Relaxed structures: AgInGa4S4Se4

Shear strain was applied to AgInGa4S4Se4 between [110] and [001]. The strain is the decrease of the right angle between them, in hundredths of a radian. Indices refer to the conventional cell of the ordered crystal (P-42m). Only the atoms relaxed in the strained cells.

AgInGa4S4Se4 (P-42m), relaxed in LDA (GPAW):
{"group": "P-42m", "cell": {"a": 5.316, "c": 11.176}, "sites": [["Ag", "1a", 0, 0, 0], ["Ga", "4m", 0, 0.5, 0.2565], ["In", "1b", 0.5, 0.5, 0.5], ["S", "4n", 0.2226, 0.2226, 0.6163], ["Se", "4n", 0.2786, 0.2786, 0.1292]]}

AgInGa4S4Se4 (P-42m), relaxed in r2SCAN+D4 (our DFT code):
{"group": "P-42m", "cell": {"a": 5.357, "c": 11.575}, "sites": [["Ag", "1a", 0, 0, 0], ["Ga", "4m", 0, 0.5, 0.2594], ["In", "1b", 0.5, 0.5, 0.5], ["S", "4n", 0.228, 0.228, 0.6185], ["Se", "4n", 0.2725, 0.2725, 0.1379]]}

AgInGa4S4Se4 (P-42m), +0.75% shear strain between [110] and [001], relaxed in HSE06 (our DFT code):
{"group": "Cm", "cell": {"a": 7.62, "b": 7.62, "c": 11.826, "beta": 90.43}, "sites": [["Ag", "2a", 0.4975, 0.5, 0], ["Ga", "4b", 0.2489, 0.2503, 0.2616], ["Ga", "4b", 0.2512, 0.2496, 0.7384], ["In", "2a", 0.4996, 0, 0.5], ["S", "2a", 0.2325, 0, 0.6182], ["S", "2a", 0.2683, 0.5, 0.6189], ["S", "4b", 0.0001, 0.2321, 0.3814], ["Se", "2a", 0.2299, 0.5, 0.1422], ["Se", "2a", 0.2669, 0, 0.1431], ["Se", "4b", 0.0025, 0.2684, 0.8573]]}

AgInGa4S4Se4 (P-42m), +0.75% shear strain between [110] and [001], relaxed in PBEsol (our DFT code):
{"group": "Cm", "cell": {"a": 7.566, "b": 7.566, "c": 11.421, "beta": 90.43}, "sites": [["Ag", "2a", 0.4979, 0.5, 0.9999], ["Ga", "4b", 0.2489, 0.2504, 0.2576], ["Ga", "4b", 0.251, 0.2496, 0.7424], ["In", "2a", 0.4994, 0, 0.5], ["S", "2a", 0.2253, 0, 0.6177], ["S", "2a", 0.2752, 0.5, 0.6185], ["S", "4b", 0.0003, 0.2251, 0.3819], ["Se", "2a", 0.2231, 0.5, 0.1325], ["Se", "2a", 0.2744, 0, 0.1337], ["Se", "4b", 0.0023, 0.2758, 0.8669]]}

AgInGa4S4Se4 (P-42m), +0.75% shear strain between [110] and [001], relaxed in r2SCAN (our DFT code):
{"group": "Cm", "cell": {"a": 7.607, "b": 7.607, "c": 11.71, "beta": 90.43}, "sites": [["Ag", "2a", 0.4966, 0.5, 0], ["Ga", "4b", 0.249, 0.2503, 0.2601], ["Ga", "4b", 0.2514, 0.2496, 0.7399], ["In", "2a", 0.4997, 0, 0.5], ["S", "2a", 0.2305, 0, 0.6186], ["S", "2a", 0.2706, 0.5, 0.6193], ["S", "4b", 0.0002, 0.2299, 0.3811], ["Se", "2a", 0.2278, 0.5, 0.1396], ["Se", "2a", 0.2682, 0, 0.1403], ["Se", "4b", 0.0026, 0.2701, 0.8601]]}

AgInGa4S4Se4 (P-42m), +0.75% shear strain between [110] and [001], relaxed in r2SCAN+D4 (our DFT code):
{"group": "Cm", "cell": {"a": 7.576, "b": 7.576, "c": 11.576, "beta": 90.43}, "sites": [["Ag", "2a", 0.4966, 0.5, 0], ["Ga", "4b", 0.2489, 0.2502, 0.2594], ["Ga", "4b", 0.2514, 0.2496, 0.7406], ["In", "2a", 0.4997, 0, 0.5], ["S", "2a", 0.2285, 0, 0.6181], ["S", "2a", 0.2726, 0.5, 0.6188], ["S", "4b", 0.0002, 0.228, 0.3815], ["Se", "2a", 0.2255, 0.5, 0.1375], ["Se", "2a", 0.2706, 0, 0.1383], ["Se", "4b", 0.0027, 0.2725, 0.8621]]}

AgInGa4S4Se4 (P-42m), +1.5% shear strain between [110] and [001], relaxed in HSE06 (our DFT code):
{"group": "Cm", "cell": {"a": 7.62, "b": 7.62, "c": 11.826, "beta": 90.86}, "sites": [["Ag", "2a", 0.4948, 0.5, 0.9999], ["Ga", "4b", 0.2478, 0.2507, 0.2616], ["Ga", "4b", 0.2524, 0.2492, 0.7384], ["In", "2a", 0.4992, 0, 0.5], ["S", "2a", 0.2329, 0, 0.6179], ["S", "2a", 0.2687, 0.5, 0.6193], ["S", "4b", 0.0003, 0.2321, 0.3814], ["Se", "2a", 0.2282, 0.5, 0.1418], ["Se", "2a", 0.2653, 0, 0.1435], ["Se", "4b", 0.0049, 0.2684, 0.8574]]}

AgInGa4S4Se4 (P-42m), +1.5% shear strain between [110] and [001], relaxed in PBEsol (our DFT code):
{"group": "Cm", "cell": {"a": 7.566, "b": 7.566, "c": 11.422, "beta": 90.86}, "sites": [["Ag", "2a", 0.4951, 0.5, 0], ["Ga", "4b", 0.248, 0.2507, 0.2576], ["Ga", "4b", 0.2521, 0.2492, 0.7424], ["In", "2a", 0.499, 0, 0.5], ["S", "2a", 0.2256, 0, 0.6173], ["S", "2a", 0.2755, 0.5, 0.6189], ["S", "4b", 0.0006, 0.2251, 0.3819], ["Se", "2a", 0.2213, 0.5, 0.132], ["Se", "2a", 0.2728, 0, 0.1342], ["Se", "4b", 0.0046, 0.2756, 0.8669]]}

AgInGa4S4Se4 (P-42m), +1.5% shear strain between [110] and [001], relaxed in r2SCAN (our DFT code):
{"group": "Cm", "cell": {"a": 7.607, "b": 7.607, "c": 11.711, "beta": 90.86}, "sites": [["Ag", "2a", 0.4938, 0.5, 0.9999], ["Ga", "4b", 0.2478, 0.2506, 0.2601], ["Ga", "4b", 0.2527, 0.2492, 0.7399], ["In", "2a", 0.4994, 0, 0.5], ["S", "2a", 0.2309, 0, 0.6182], ["S", "2a", 0.2711, 0.5, 0.6197], ["S", "4b", 0.0003, 0.2299, 0.3811], ["Se", "2a", 0.2261, 0.5, 0.1391], ["Se", "2a", 0.2665, 0, 0.1407], ["Se", "4b", 0.0052, 0.2701, 0.8601]]}

AgInGa4S4Se4 (P-42m), +1.5% shear strain between [110] and [001], relaxed in r2SCAN+D4 (our DFT code):
{"group": "Cm", "cell": {"a": 7.576, "b": 7.576, "c": 11.576, "beta": 90.86}, "sites": [["Ag", "2a", 0.4933, 0.5, 0.9999], ["Ga", "4b", 0.2478, 0.2505, 0.2594], ["Ga", "4b", 0.2529, 0.2492, 0.7406], ["In", "2a", 0.4994, 0, 0.5], ["S", "2a", 0.2291, 0, 0.6178], ["S", "2a", 0.2731, 0.5, 0.6192], ["S", "4b", 0.0003, 0.228, 0.3815], ["Se", "2a", 0.2236, 0.5, 0.1371], ["Se", "2a", 0.2687, 0, 0.1387], ["Se", "4b", 0.0054, 0.2724, 0.8621]]}

AgInGa4S4Se4 (P-42m), +2.25% shear strain between [110] and [001], relaxed in HSE06 (our DFT code):
{"group": "Cm", "cell": {"a": 7.62, "b": 7.62, "c": 11.827, "beta": 91.29}, "sites": [["Ag", "2a", 0.0077, 0, 0.0002], ["Ga", "4b", 0.2463, 0.2512, 0.2616], ["Ga", "4b", 0.2534, 0.249, 0.7384], ["In", "2a", 0.0012, 0.5, 0.5], ["S", "2a", 0.2309, 0, 0.3803], ["S", "2a", 0.2667, 0.5, 0.3825], ["S", "4b", 0.4996, 0.2679, 0.6186], ["Se", "2a", 0.2365, 0.5, 0.856], ["Se", "2a", 0.2734, 0, 0.8587], ["Se", "4b", 0.4926, 0.2316, 0.1426]]}

AgInGa4S4Se4 (P-42m), +2.25% shear strain between [110] and [001], relaxed in PBEsol (our DFT code):
{"group": "Cm", "cell": {"a": 7.567, "b": 7.566, "c": 11.422, "beta": 91.29}, "sites": [["Ag", "2a", 0.0074, 0, 0.0001], ["Ga", "4b", 0.2469, 0.2511, 0.2576], ["Ga", "4b", 0.253, 0.2489, 0.7424], ["In", "2a", 0.0014, 0.5, 0.5], ["S", "2a", 0.2242, 0, 0.3807], ["S", "2a", 0.2741, 0.5, 0.3831], ["S", "4b", 0.4991, 0.2749, 0.6181], ["Se", "2a", 0.2286, 0.5, 0.8653], ["Se", "2a", 0.2801, 0, 0.8686], ["Se", "4b", 0.4931, 0.2245, 0.133]]}

AgInGa4S4Se4 (P-42m), +2.25% shear strain between [110] and [001], relaxed in r2SCAN (our DFT code):
{"group": "Cm", "cell": {"a": 7.607, "b": 7.607, "c": 11.711, "beta": 91.29}, "sites": [["Ag", "2a", 0.0094, 0, 0.0001], ["Ga", "4b", 0.2459, 0.2511, 0.26], ["Ga", "4b", 0.2533, 0.2492, 0.74], ["In", "2a", 0.0009, 0.5, 0.5], ["S", "2a", 0.2284, 0, 0.38], ["S", "2a", 0.2686, 0.5, 0.3821], ["S", "4b", 0.4995, 0.2701, 0.6189], ["Se", "2a", 0.2353, 0.5, 0.8589], ["Se", "2a", 0.2757, 0, 0.8613], ["Se", "4b", 0.4921, 0.23, 0.1398]]}

AgInGa4S4Se4 (P-42m), +2.25% shear strain between [110] and [001], relaxed in LDA (GPAW):
{"group": "Cm", "cell": {"a": 7.518, "b": 7.517, "c": 11.177, "beta": 91.29}, "sites": [["Ag", "2a", 0.0071, 0, 0.0001], ["Ga", "4b", 0.2471, 0.2511, 0.2565], ["Ga", "4b", 0.253, 0.2488, 0.7435], ["In", "2a", 0.0014, 0.5, 0.5], ["S", "2a", 0.2219, 0, 0.3824], ["S", "2a", 0.2766, 0.5, 0.3849], ["S", "4b", 0.4991, 0.2773, 0.6163], ["Se", "2a", 0.2254, 0.5, 0.8691], ["Se", "2a", 0.2827, 0, 0.8726], ["Se", "4b", 0.4932, 0.2216, 0.1291]]}

AgInGa4S4Se4 (P-42m), +2.25% shear strain between [110] and [001], relaxed in r2SCAN+D4 (our DFT code):
{"group": "Cm", "cell": {"a": 7.576, "b": 7.576, "c": 11.577, "beta": 91.29}, "sites": [["Ag", "2a", 0.01, 0, 0.0002], ["Ga", "4b", 0.2457, 0.2511, 0.2593], ["Ga", "4b", 0.2533, 0.2492, 0.7406], ["In", "2a", 0.0009, 0.5, 0.5], ["S", "2a", 0.2264, 0, 0.3805], ["S", "2a", 0.2704, 0.5, 0.3825], ["S", "4b", 0.4995, 0.272, 0.6185], ["Se", "2a", 0.2332, 0.5, 0.861], ["Se", "2a", 0.2782, 0, 0.8633], ["Se", "4b", 0.492, 0.2277, 0.1379]]}
